Relaxed structures from a DFT study of Al on Si's site in HfSiO4 (I41/amd)

They can include metastable forms and reference structures, such as a clean host or a free molecule. Learned potentials proposed many of the starting structures, and made any amorphous part.

A periodic cell (AlHf30O120Si29, charge +1, net moment 2 μB), relaxed in HSE06:
180
Lattice="9.8718 3.2906 8.9562 3.2906 -9.8718 -8.9562 -3.2906 9.8718 -8.9562" pbc="T T T"
O 0.004 0.436 -16.751
Si 0.009 1.647 -15.674
O 1.198 -1.643 -15.258
O 1.216 1.644 -14.593
Hf 3.295 1.642 -14.178
O 3.315 -0.437 -13.766
O 0.009 3.715 -13.107
Si 3.295 -1.653 -12.698
Hf 0.009 1.639 -12.686
O 2.09 -4.931 -12.277
O 2.081 1.638 -12.268
O 4.501 1.665 -12.261
O 4.537 -1.693 -11.646
O 2.098 -1.642 -11.606
Si 3.299 -4.935 -11.198
Si 3.29 1.645 -11.189
Hf -0.001 4.924 -11.207
O 0.002 0.431 -10.779
O 0.001 2.853 -10.78
O 6.58 2.885 -10.76
O 6.579 0.465 -10.695
O 3.307 -6.147 -10.121
O 3.305 -3.724 -10.12
O 3.311 0.427 -10.117
O 3.282 2.854 -10.106
Hf 3.293 -8.231 -9.702
Hf 3.284 -1.649 -9.696
Si 0.003 1.642 -9.702
Si 6.575 1.696 -9.661
Hf 3.297 4.927 -9.71
O 1.214 -1.646 -9.286
O 5.37 -1.635 -9.272
O -1.207 4.922 -9.298
O 1.22 4.949 -9.289
O 5.369 4.944 -9.285
O 5.39 -4.936 -8.628
O 1.214 1.642 -8.626
O 5.361 1.692 -8.593
O 7.788 1.689 -8.592
O -1.238 8.211 -8.642
Hf 3.331 -4.941 -8.229
Si 6.583 -1.638 -8.191
Hf 3.287 1.65 -8.201
Si 0.004 4.929 -8.218
Si 6.581 4.943 -8.21
O 3.303 -7.013 -7.797
O 3.292 -2.862 -7.802
O 3.285 -0.435 -7.795
O 3.285 3.747 -7.782
O 3.341 6.185 -7.761
O 6.588 -2.855 -7.128
O 6.579 -0.423 -7.124
O 0.012 3.721 -7.135
O 6.574 3.743 -7.116
O -0.011 6.14 -7.144
O 6.578 6.161 -7.137
Hf -0.025 8.222 -6.76
Hf 6.603 -4.94 -6.716
Si 3.289 -1.651 -6.722
Hf 0 1.644 -6.718
Hf 6.577 1.654 -6.699
Si 3.299 4.955 -6.703
O 2.011 8.234 -6.456
O 2.122 -4.944 -6.312
O 4.53 -4.945 -6.309
O 2.076 1.638 -6.302
O 4.497 1.642 -6.294
O 8.65 1.646 -6.287
O 4.546 8.247 -6.322
O 2.074 -1.663 -5.648
O 4.5 -1.653 -5.648
O 8.661 -1.639 -5.64
O 8.665 4.943 -5.644
O 2.091 4.96 -5.619
O 4.5 4.955 -5.609
Si 3.331 -4.949 -5.227
Hf 6.581 -1.647 -5.224
Si 3.285 1.612 -5.227
Si 9.867 1.647 -5.22
Hf -0.006 4.936 -5.233
Hf 6.597 4.931 -5.223
Al 3.137 8.386 -5.225
O 6.592 -6.15 -4.811
O 6.59 -3.726 -4.808
O 0.001 0.437 -4.809
O 6.575 0.434 -4.802
O 0.01 2.861 -4.808
O 6.572 2.86 -4.799
O 0.011 7.012 -4.822
O 6.564 7.02 -4.838
O 3.303 -3.738 -4.159
O 3.285 0.409 -4.152
O 9.877 -3.711 -4.149
O 9.878 0.438 -4.141
O 3.287 2.818 -4.14
O 9.872 2.857 -4.142
O 3.273 6.974 -4.13
O 3.286 9.509 -3.991
Si 6.586 -4.94 -3.733
Hf 3.28 -1.665 -3.75
Hf 9.875 -1.638 -3.733
Si 0.003 1.649 -3.73
Si 6.578 1.643 -3.726
Hf 3.298 4.82 -3.693
Si 6.564 8.222 -3.746
O 1.199 -1.662 -3.326
O 5.359 -1.651 -3.325
O 7.792 -1.642 -3.321
O 1.228 4.939 -3.313
O 5.371 4.942 -3.308
O 7.793 4.944 -3.321
O 5.371 -4.946 -2.657
O 1.216 1.643 -2.654
O 7.792 1.647 -2.651
O 5.333 8.177 -2.688
O 7.772 8.225 -2.667
O 7.793 -4.936 -2.649
O 5.366 1.645 -2.649
Si 6.574 -1.647 -2.257
Hf 9.876 -4.917 -2.241
Hf 3.288 1.609 -2.226
Hf 9.876 1.647 -2.242
Si 6.589 4.939 -2.235
Hf 3.292 8.293 -2.162
O 3.248 -2.876 -1.855
O 9.876 -2.848 -1.828
O 3.25 -0.45 -1.849
O 9.879 -0.428 -1.825
O 3.307 3.708 -1.811
O 3.304 6.145 -1.827
O 6.57 -2.86 -1.177
O 6.568 -0.433 -1.176
O 6.588 3.723 -1.163
O 6.589 6.148 -1.157
O 6.556 10.293 -1.168
Si 3.243 -1.666 -0.784
Hf 6.589 1.653 -0.752
Si 9.869 -1.639 -0.75
Si 3.311 4.942 -0.747
Hf 6.591 8.221 -0.739
O 11.086 -4.927 -0.325
O 2.087 1.643 -0.336
O 4.513 1.612 -0.324
O 8.662 1.645 -0.335
O 4.506 8.239 -0.316
O 4.473 -1.658 0.25
O 8.665 -1.644 0.33
O 11.103 -1.643 0.316
O 4.519 4.934 0.332
O 8.664 4.932 0.332
Hf 6.519 -1.646 0.669
Si 3.294 1.641 0.748
Si 9.87 1.646 0.744
Hf 6.591 4.935 0.752
Hf 6.566 11.519 0.755
O 6.632 0.401 1.199
O 6.579 2.84 1.159
O 6.587 7.016 1.162
O 6.583 9.437 1.159
O 3.273 0.43 1.819
O 9.868 0.425 1.815
O 3.306 2.854 1.822
O 9.869 2.851 1.827
Hf 9.992 -1.644 2.198
Si 6.581 8.229 2.24
Si 6.588 1.643 2.25
O 5.383 4.938 2.653
O 7.8 4.937 2.655
O 5.373 1.622 3.321
O 7.796 1.638 3.328
O 7.794 8.229 3.316
Hf 9.866 1.655 3.738
Si 6.59 4.947 3.734
O 9.849 -0.443 4.124
O 6.585 3.742 4.813
Hf 6.579 1.674 5.27
O 8.657 1.659 5.648
O 8.665 4.942 6.305
Si 9.868 1.641 6.72
O 9.876 2.852 7.798

A periodic cell (AlHf30O120Si29, net moment 1 μB), relaxed in HSE06:
180
Lattice="9.8718 3.2906 8.9562 3.2906 -9.8718 -8.9562 -3.2906 9.8718 -8.9562" pbc="T T T"
O 0.003 0.436 -16.749
Si 0.005 1.646 -15.672
O 1.209 -1.64 -15.263
O 1.213 1.649 -14.592
Hf 3.294 1.641 -14.178
O 3.304 -0.431 -13.761
O -0.007 3.719 -13.105
Si 3.3 -1.65 -12.699
Hf 0.002 1.644 -12.687
O 2.09 -4.933 -12.282
O 2.077 1.644 -12.266
O 4.499 1.663 -12.262
O 4.53 -1.692 -11.635
O 2.098 -1.64 -11.61
Si 3.293 -4.935 -11.195
Si 3.288 1.648 -11.189
Hf -0.004 4.927 -11.204
O 0 0.434 -10.78
O -0.005 2.854 -10.781
O 6.58 2.88 -10.763
O 6.579 0.462 -10.699
O 3.296 -6.149 -10.122
O 3.293 -3.724 -10.119
O 3.307 0.428 -10.119
O 3.283 2.855 -10.105
Hf 3.288 -8.228 -9.703
Hf 3.286 -1.65 -9.7
Si -0.002 1.644 -9.702
Si 6.58 1.692 -9.663
Hf 3.289 4.938 -9.7
O 1.215 -1.637 -9.292
O 5.368 -1.632 -9.273
O -1.215 4.927 -9.291
O 1.207 4.929 -9.295
O 5.369 4.941 -9.288
O 5.37 -4.935 -8.624
O 1.211 1.643 -8.626
O 5.365 1.686 -8.595
O 7.794 1.686 -8.595
O -1.222 8.214 -8.641
Hf 3.291 -4.939 -8.208
Si 6.581 -1.636 -8.194
Hf 3.288 1.648 -8.203
Si -0.001 4.928 -8.215
Si 6.58 4.939 -8.212
O 3.295 -7.016 -7.796
O 3.29 -2.856 -7.8
O 3.286 -0.434 -7.793
O 3.287 3.722 -7.774
O 3.289 6.138 -7.8
O 6.582 -2.853 -7.127
O 6.58 -0.423 -7.123
O 0.005 3.72 -7.134
O 6.573 3.735 -7.122
O -0.005 6.137 -7.14
O 6.587 6.148 -7.137
Hf 0.016 8.226 -6.752
Hf 6.582 -4.937 -6.716
Si 3.288 -1.648 -6.718
Hf -0.004 1.642 -6.717
Hf 6.581 1.656 -6.699
Si 3.29 4.943 -6.708
O 2.025 8.247 -6.406
O 4.556 8.245 -6.407
O 2.083 -4.94 -6.31
O 4.506 -4.941 -6.302
O 2.075 1.634 -6.299
O 4.499 1.633 -6.291
O 8.657 1.65 -6.289
O 2.077 -1.651 -5.642
O 4.501 -1.652 -5.643
O 8.658 -1.638 -5.642
O 2.086 4.943 -5.617
O 4.494 4.945 -5.616
O 8.663 4.934 -5.64
Al 3.291 8.387 -5.281
Si 3.288 -4.945 -5.232
Hf 6.579 -1.645 -5.217
Si 3.285 1.611 -5.226
Si 9.878 1.65 -5.226
Hf -0.005 4.938 -5.231
Hf 6.588 4.944 -5.229
O 6.583 -6.148 -4.811
O 6.582 -3.725 -4.808
O -0.002 0.434 -4.811
O 6.579 0.436 -4.801
O 0.007 2.858 -4.807
O 6.572 2.862 -4.801
O 0.009 7.01 -4.817
O 6.573 7.011 -4.815
O 3.288 -3.735 -4.154
O 9.87 -3.714 -4.156
O 3.286 0.41 -4.146
O 9.881 0.439 -4.15
O 3.286 2.819 -4.14
O 9.878 2.859 -4.144
O 3.29 6.983 -4.132
O 3.291 9.496 -3.995
Si 6.58 -4.938 -3.732
Hf 3.284 -1.664 -3.74
Hf 9.875 -1.639 -3.739
Si 0.001 1.644 -3.732
Si 6.579 1.648 -3.725
Hf 3.291 4.829 -3.699
Si 6.572 8.223 -3.743
O 1.206 -1.653 -3.319
O 5.367 -1.65 -3.318
O 7.794 -1.643 -3.318
O 1.223 4.939 -3.31
O 5.362 4.94 -3.308
O 7.788 4.937 -3.318
O 5.366 -4.943 -2.658
O 7.79 -4.937 -2.654
O 1.213 1.641 -2.656
O 5.365 1.646 -2.651
O 7.795 1.65 -2.654
O 5.343 8.182 -2.678
O 7.775 8.227 -2.655
Hf 9.871 -4.924 -2.246
Si 6.58 -1.647 -2.24
Hf 3.289 1.613 -2.225
Hf 9.877 1.649 -2.245
Si 6.582 4.936 -2.236
Hf 3.291 8.292 -2.182
O 3.268 -2.872 -1.843
O 9.894 -2.852 -1.846
O 3.27 -0.448 -1.838
O 9.895 -0.427 -1.843
O 3.291 3.712 -1.812
O 3.291 6.147 -1.826
O 6.58 -2.864 -1.173
O 6.579 -0.429 -1.172
O 6.579 3.724 -1.161
O 6.582 6.147 -1.159
O 6.56 10.298 -1.167
Si 3.275 -1.662 -0.766
Si 9.888 -1.64 -0.77
Hf 6.584 1.641 -0.742
Si 3.29 4.945 -0.744
Hf 6.585 8.223 -0.744
O 11.084 -4.934 -0.331
O 2.079 1.642 -0.334
O 4.498 1.636 -0.332
O 8.665 1.647 -0.337
O 4.503 8.239 -0.317
O 4.496 -1.656 0.28
O 8.667 -1.644 0.276
O 11.094 -1.643 0.313
O 4.502 4.938 0.331
O 8.659 4.937 0.33
Hf 6.582 -1.648 0.743
Si 3.288 1.646 0.747
Si 9.874 1.651 0.742
Hf 6.58 4.937 0.747
Hf 6.582 11.521 0.755
O 6.582 0.449 1.152
O 6.58 2.865 1.167
O 6.579 7.018 1.16
O 6.581 9.44 1.16
O 3.275 0.437 1.821
O 9.886 0.441 1.816
O 3.295 2.859 1.822
O 9.867 2.861 1.821
Hf 9.857 -1.641 2.202
Si 6.58 1.651 2.242
Si 6.578 8.23 2.237
O 5.37 4.941 2.652
O 7.792 4.942 2.653
O 5.37 1.634 3.321
O 7.791 1.635 3.32
O 7.792 8.227 3.312
Hf 9.865 1.641 3.731
Si 6.58 4.943 3.73
O 9.858 -0.431 4.148
O 6.581 3.737 4.809
Hf 6.579 1.655 5.262
O 8.658 1.662 5.648
O 8.662 4.937 6.301
Si 9.87 1.645 6.719
O 9.877 2.854 7.799

A periodic cell (AlHf30O120Si29, charge -1), relaxed in HSE06:
180
Lattice="9.8718 3.2906 8.9562 3.2906 -9.8718 -8.9562 -3.2906 9.8718 -8.9562" pbc="T T T"
O 0.001 0.436 -16.75
Si 0.001 1.646 -15.671
O 1.212 -1.642 -15.264
O 1.212 1.648 -14.594
Hf 3.298 1.638 -14.181
O 3.298 -0.431 -13.766
O -0.002 3.723 -13.105
Si 3.292 -1.645 -12.694
Hf 0.001 1.646 -12.689
O 2.081 -4.934 -12.277
O 2.076 1.646 -12.269
O 4.496 1.658 -12.266
O 2.074 -1.643 -11.621
O 4.485 -1.645 -11.596
Si 3.289 -4.938 -11.194
Si 3.287 1.65 -11.191
Hf -0.002 4.936 -11.201
O 0.001 0.435 -10.781
O 0.001 2.856 -10.781
O 6.583 2.864 -10.763
O 6.582 0.439 -10.726
O 3.288 -6.15 -10.117
O 3.29 -3.727 -10.116
O 3.289 0.439 -10.113
O 3.286 2.86 -10.113
Hf 3.291 -8.226 -9.703
Hf 3.298 -1.645 -9.708
Si 0.001 1.646 -9.703
Si 6.584 1.659 -9.68
Hf 3.291 4.943 -9.698
O 1.216 -1.64 -9.294
O 5.363 -1.644 -9.275
O -1.214 4.931 -9.294
O 1.207 4.934 -9.293
O 5.373 4.935 -9.29
O 5.367 -4.954 -8.606
O 1.212 1.646 -8.626
O 5.369 1.664 -8.606
O 7.797 1.664 -8.605
O -1.218 8.228 -8.644
Hf 3.284 -4.936 -8.203
Si 6.582 -1.645 -8.211
Hf 3.291 1.649 -8.205
Si -0.004 4.931 -8.216
Si 6.584 4.934 -8.213
O 3.291 -7.016 -7.793
O 3.29 -2.856 -7.795
O 3.288 -0.431 -7.793
O 3.289 3.719 -7.786
O 3.291 6.13 -7.811
O 6.582 -2.857 -7.13
O 6.582 -0.433 -7.13
O 0.001 3.72 -7.138
O 6.581 3.726 -7.13
O -0.012 6.141 -7.141
O 6.593 6.144 -7.139
Hf 6.581 -4.939 -6.71
Si 3.289 -1.644 -6.72
Hf 0.001 1.646 -6.717
Hf 6.583 1.649 -6.71
Si 3.291 4.937 -6.713
Hf 0.036 8.226 -6.749
O 2.037 8.226 -6.409
O 4.546 8.227 -6.409
O 2.08 -4.938 -6.308
O 4.504 -4.937 -6.295
O 2.079 1.648 -6.302
O 4.502 1.646 -6.297
O 8.66 1.647 -6.295
O 2.079 -1.644 -5.642
O 4.503 -1.646 -5.644
O 8.661 -1.644 -5.644
O 2.077 4.943 -5.641
O 4.505 4.943 -5.64
O 8.661 4.934 -5.638
Si 3.284 -4.938 -5.229
Hf 6.582 -1.645 -5.225
Si 9.879 1.648 -5.229
Si 3.289 1.652 -5.222
Hf 0.008 4.943 -5.226
Hf 6.575 4.944 -5.225
Al 3.291 8.227 -5.225
O 6.581 -6.148 -4.809
O 6.583 -3.724 -4.807
O 0.003 0.434 -4.812
O 6.581 0.434 -4.807
O -0.001 2.857 -4.812
O 6.583 2.858 -4.809
O 0.007 7.013 -4.811
O 6.575 7.012 -4.81
O 3.291 -3.725 -4.154
O 9.874 -3.723 -4.155
O 3.29 0.433 -4.155
O 9.873 0.435 -4.154
O 3.289 2.857 -4.143
O 9.875 2.858 -4.148
O 3.292 6.972 -4.041
O 3.291 9.481 -4.041
Si 6.581 -4.938 -3.731
Hf 3.288 -1.644 -3.741
Hf 9.876 -1.646 -3.741
Si 0.001 1.646 -3.735
Si 6.583 1.647 -3.731
Hf 3.292 4.972 -3.702
Si 6.581 8.227 -3.738
O 1.211 -1.646 -3.32
O 5.37 -1.645 -3.32
O 7.794 -1.645 -3.32
O 1.208 4.925 -3.311
O 5.377 4.924 -3.309
O 7.798 4.936 -3.313
O 5.368 -4.939 -2.658
O 7.793 -4.937 -2.656
O 1.211 1.645 -2.657
O 5.371 1.647 -2.656
O 7.796 1.649 -2.658
O 7.799 8.225 -2.665
O 5.388 8.226 -2.64
Hf 3.291 8.227 -2.261
Hf 9.873 -4.942 -2.248
Si 6.582 -1.645 -2.239
Hf 9.876 1.646 -2.245
Hf 3.291 1.652 -2.248
Si 6.587 4.932 -2.235
O 3.273 -2.858 -1.844
O 9.891 -2.86 -1.845
O 3.273 -0.43 -1.845
O 9.891 -0.433 -1.844
O 3.29 3.718 -1.807
O 3.291 6.143 -1.77
O 6.581 -2.864 -1.176
O 6.583 -0.426 -1.176
O 6.587 3.721 -1.156
O 6.584 6.143 -1.157
O 6.583 10.309 -1.16
Si 3.278 -1.643 -0.771
Si 9.886 -1.647 -0.771
Hf 6.575 8.226 -0.752
Hf 6.582 1.639 -0.742
Si 3.289 4.922 -0.724
O 11.087 -4.939 -0.333
O 2.077 1.649 -0.333
O 4.5 1.646 -0.334
O 8.666 1.648 -0.337
O 4.51 8.226 -0.319
O 4.498 -1.645 0.276
O 8.666 -1.646 0.276
O 11.091 -1.646 0.313
O 4.504 4.918 0.35
O 8.662 4.936 0.33
Si 3.289 1.648 0.743
Si 9.877 1.65 0.74
Hf 6.582 -1.645 0.766
Hf 6.582 4.933 0.751
Hf 6.589 11.518 0.753
O 6.582 0.452 1.146
O 6.584 2.863 1.17
O 6.585 7.012 1.164
O 6.584 9.438 1.161
O 3.28 0.438 1.817
O 9.885 0.441 1.815
O 3.292 2.856 1.826
O 9.873 2.861 1.818
Hf 9.837 -1.644 2.207
Si 6.582 1.644 2.244
Si 6.584 8.226 2.236
O 5.371 4.935 2.659
O 7.795 4.934 2.654
O 5.368 1.639 3.316
O 7.796 1.639 3.315
O 7.795 8.225 3.314
Hf 9.865 1.639 3.73
Si 6.584 4.929 3.734
O 9.866 -0.431 4.145
O 6.585 3.725 4.813
Hf 6.581 1.61 5.254
O 8.665 1.657 5.645
O 8.663 4.936 6.299
Si 9.875 1.648 6.719
O 9.876 2.86 7.795
